Relaxed surfaces of La2ReO5 (I4/m)

Miller indices refer to the conventional cell with roughly a = 8.9 Å, c = 6.0 Å. A slab's termination, or an adsorbate's site, needn't be the most stable one. Unless it was free, the lattice is the bulk crystal's, which may come from another functional.

A (101) slab (8 La, 20 O and 4 Re atoms), relaxed in r2SCAN:
32
Lattice="7.0063 0 0 1.2978 6.885 0 0 0 25.0861" pbc="T T F"
O 7.205 1.317 7.951
O 3.864 6.857 8.24
La 4.968 0.344 8.325
O 5.986 5.114 8.948
Re 1.666 1.468 8.998
O 1.586 3.337 9.242
La 3.764 4.478 9.309
O 3.759 1.948 9.457
O 6.057 0.246 10.452
La 7.132 4.588 10.909
O 2.471 5.656 10.928
Re 0.872 0.698 10.982
O 4.782 3.987 11.337
O 7.13 2.267 11.771
La 4.569 1.692 11.925
O 2.284 0.774 12.24
O 6.02 6.111 12.846
La 3.735 5.193 13.161
O 1.174 4.618 13.315
O 3.522 2.898 13.749
Re 7.432 6.187 14.104
O 5.833 1.229 14.158
La 1.172 2.297 14.177
O 2.247 6.639 14.634
O 4.545 4.937 15.629
La 4.54 2.407 15.777
O 6.719 3.548 15.844
O 2.318 1.771 16.138
Re 6.638 5.417 16.088
O 4.44 0.028 16.846
La 3.336 6.541 16.761
O 1.099 5.568 17.135

A (101) slab with H added as an adsorbate (1 H, 8 La, 20 O and 4 Re atoms, net moment 1 μB), relaxed in r2SCAN with the first 20 atoms held:
33
Lattice="7.0063 0 0 1.2978 6.885 0 0 0 25.0861" pbc="T T F"
O 7.205 1.317 6.701
O 3.864 6.857 6.99
La 4.968 0.344 7.075
Re 1.666 1.468 7.748
O 5.986 5.114 7.698
O 1.586 3.337 7.992
La 3.764 4.478 8.059
O 3.759 1.948 8.207
O 6.057 0.246 9.202
Re 0.872 0.698 9.732
La 7.132 4.588 9.659
O 2.471 5.656 9.678
O 4.782 3.987 10.087
O 7.13 2.267 10.521
La 4.569 1.692 10.675
O 2.284 0.774 10.99
O 6.02 6.111 11.596
La 3.735 5.193 11.911
O 1.174 4.618 12.065
O 3.522 2.898 12.499
La 1.186 2.281 12.813
O 5.865 1.265 12.901
Re 7.4 6.177 12.948
O 2.331 6.629 13.401
La 4.513 2.361 14.522
O 4.674 4.874 14.536
O 6.852 3.435 14.848
O 2.235 1.85 14.94
Re 6.57 5.54 14.948
H 0.629 3.19 15.368
La 3.233 6.564 15.484
O 4.406 0.17 15.654
O 1.049 5.546 16.028

A (101) slab with H added as an adsorbate (1 H, 8 La, 20 O and 4 Re atoms, net moment 1 μB), relaxed in r2SCAN with the first 20 atoms held:
33
Lattice="7.0063 0 0 1.2978 6.885 0 0 0 25.0861" pbc="T T F"
O 7.205 1.317 6.701
O 3.864 6.857 6.99
La 4.968 0.344 7.075
Re 1.666 1.468 7.748
O 5.986 5.114 7.698
O 1.586 3.337 7.992
La 3.764 4.478 8.059
O 3.759 1.948 8.207
O 6.057 0.246 9.202
Re 0.872 0.698 9.732
La 7.132 4.588 9.659
O 2.471 5.656 9.678
O 4.782 3.987 10.087
O 7.13 2.267 10.521
La 4.569 1.692 10.675
O 2.284 0.774 10.99
O 6.02 6.111 11.596
La 3.735 5.193 11.911
O 1.174 4.618 12.065
O 3.522 2.898 12.499
O 5.84 1.253 12.905
La 1.161 2.332 12.908
Re 7.391 6.167 12.91
O 2.232 6.648 13.389
O 4.54 4.94 14.335
La 4.568 2.319 14.521
O 6.728 3.513 14.754
Re 6.439 5.391 14.794
O 2.323 1.767 14.881
La 3.279 6.58 15.481
O 4.36 0.001 15.777
O 7.99 5.718 16.175
H 7.486 6.267 16.79

A (101) slab (8 La, 20 O and 4 Re atoms), relaxed in HSE06+D4 with the first 20 atoms held:
32
Lattice="7.0063 0 0 1.2978 6.885 0 0 0 25.0861" pbc="T T F"
O 7.205 1.317 6.701
O 3.864 6.857 6.99
La 4.968 0.344 7.075
Re 1.666 1.468 7.748
O 5.986 5.114 7.698
O 1.586 3.337 7.992
La 3.764 4.478 8.059
O 3.759 1.948 8.207
O 6.057 0.246 9.202
Re 0.872 0.698 9.732
La 7.132 4.588 9.659
O 2.471 5.656 9.678
O 4.782 3.987 10.087
O 7.13 2.267 10.521
La 4.569 1.692 10.675
O 2.284 0.774 10.99
O 6.02 6.111 11.596
La 3.735 5.193 11.911
O 1.174 4.618 12.065
O 3.522 2.898 12.499
Re 7.432 6.188 12.829
O 5.832 1.225 12.888
La 1.174 2.298 12.904
O 2.241 6.646 13.346
O 4.549 4.945 14.326
La 4.54 2.411 14.482
O 6.712 3.567 14.543
O 2.326 1.761 14.842
Re 6.645 5.422 14.793
La 3.342 6.543 15.447
O 4.442 0.021 15.536
O 1.103 5.575 15.827

A (101) slab with H added as an adsorbate (1 H, 8 La, 20 O and 4 Re atoms, net moment 1 μB), relaxed in HSE06+D4 with the first 20 atoms held:
33
Lattice="7.0063 0 0 1.2978 6.885 0 0 0 25.0861" pbc="T T F"
O 7.205 1.317 6.701
O 3.864 6.857 6.99
La 4.968 0.344 7.075
Re 1.666 1.468 7.748
O 5.986 5.114 7.698
O 1.586 3.337 7.992
La 3.764 4.478 8.059
O 3.759 1.948 8.207
O 6.057 0.246 9.202
Re 0.872 0.698 9.732
La 7.132 4.588 9.659
O 2.471 5.656 9.678
O 4.782 3.987 10.087
O 7.13 2.267 10.521
La 4.569 1.692 10.675
O 2.284 0.774 10.99
O 6.02 6.111 11.596
La 3.735 5.193 11.911
O 1.174 4.618 12.065
O 3.522 2.898 12.499
La 1.19 2.287 12.786
O 5.864 1.263 12.88
Re 7.402 6.179 12.937
O 2.334 6.633 13.366
La 4.513 2.367 14.478
O 4.687 4.882 14.497
O 6.846 3.449 14.795
O 2.235 1.846 14.897
Re 6.57 5.55 14.927
H 0.611 3.193 15.322
La 3.24 6.576 15.42
O 4.401 0.177 15.595
O 8.048 5.558 15.987
